Relaxed crystal structures

CdMnOF2 (Cmcm), relaxed in r2SCAN+U:
{"group": "Cmcm", "cell": {"a": 3.277, "b": 10.28, "c": 7.324}, "sites": [["Mn", "4a", 0, 0, 0], ["Cd", "4c", 0, 0.2747, 0.25], ["O", "4c", 0, 0.9186, 0.25], ["F", "8f", 0, 0.6461, 0.0701]]}

CdMnOF2 (Cc), relaxed in r2SCAN+U:
{"group": "Cc", "cell": {"a": 9.433, "b": 5.938, "c": 5.957, "beta": 124.76}, "sites": [["Mn", "4a", 0, 0.1903, 0], ["Cd", "4a", 0.2809, 0.2398, 0.8518], ["O", "4a", 0.027, 0.8882, 0.1839], ["F", "4a", 0.8933, 0.4168, 0.1401], ["F", "4a", 0.2261, 0.3865, 0.1925]]}

CdMnOF2 (Cc), relaxed in r2SCAN+U:
{"group": "Cc", "cell": {"a": 9.373, "b": 6.039, "c": 5.778, "beta": 125.08}, "sites": [["Mn", "4a", 0, 0.2566, 0], ["Cd", "4a", 0.2655, 0.3123, 0.8194], ["F", "4a", 0.0555, 0.9315, 0.1983], ["F", "4a", 0.9383, 0.4108, 0.2726], ["O", "4a", 0.2528, 0.349, 0.1939]]}

AgMnF3 (Pmn21), relaxed in r2SCAN+U:
{"group": "Pmn2_1", "cell": {"a": 3.267, "b": 8.195, "c": 5.269}, "sites": [["Mn", "2a", 0, 0.1375, 0], ["Ag", "2a", 0, 0.4705, 0.6403], ["F", "2a", 0, 0.328, 0.2585], ["F", "2a", 0, 0.9833, 0.6768], ["F", "2a", 0, 0.7317, 0.325]]}

CdMnOF2 (P-1), relaxed in r2SCAN+U:
{"group": "P-1", "cell": {"a": 5.975, "b": 5.957, "c": 5.897, "alpha": 57.21, "beta": 56.98, "gamma": 55.37}, "sites": [["Cd", "2i", 0.3819, 0.3335, 0.3668], ["Mn", "2i", 0.1827, 0.1254, 0.1336], ["O", "2i", 0.5417, 0.9696, 0.2341], ["F", "2i", 0.2101, 0.5675, 0.9658], ["F", "2i", 0.931, 0.2476, 0.5496]]}

CdMnOF2 (Cc), relaxed in r2SCAN+U:
{"group": "Cc", "cell": {"a": 7.974, "b": 8.077, "c": 5.622, "beta": 133.01}, "sites": [["Mn", "4a", 0.885, 0.8982, 0.25], ["Cd", "4a", 0.4345, 0.8582, 0.3451], ["O", "4a", 0.7866, 0.8806, 0.8019], ["F", "4a", 0.2128, 0.9726, 0.428], ["F", "4a", 0.5587, 0.801, 0.0754]]}

CdMnOF2 (I212121), relaxed in r2SCAN+U:
{"group": "I2_12_12_1", "cell": {"a": 5.791, "b": 5.753, "c": 7.965}, "sites": [["Mn", "4a", 0.2032, 0, 0.25], ["Cd", "4b", 0.25, 0.4586, 0], ["O", "4c", 0, 0.25, 0.1421], ["F", "4a", 0.5608, 0, 0.25], ["F", "4b", 0.25, 0.8452, 0]]}

CdMnOF2 (I212121), relaxed in r2SCAN:
{"group": "I2_12_12_1", "cell": {"a": 5.762, "b": 5.74, "c": 7.956}, "sites": [["Mn", "4a", 0.2008, 0, 0.25], ["Cd", "4b", 0.25, 0.4598, 0], ["O", "4c", 0, 0.25, 0.1439], ["F", "4a", 0.559, 0, 0.25], ["F", "4b", 0.25, 0.8469, 0]]}
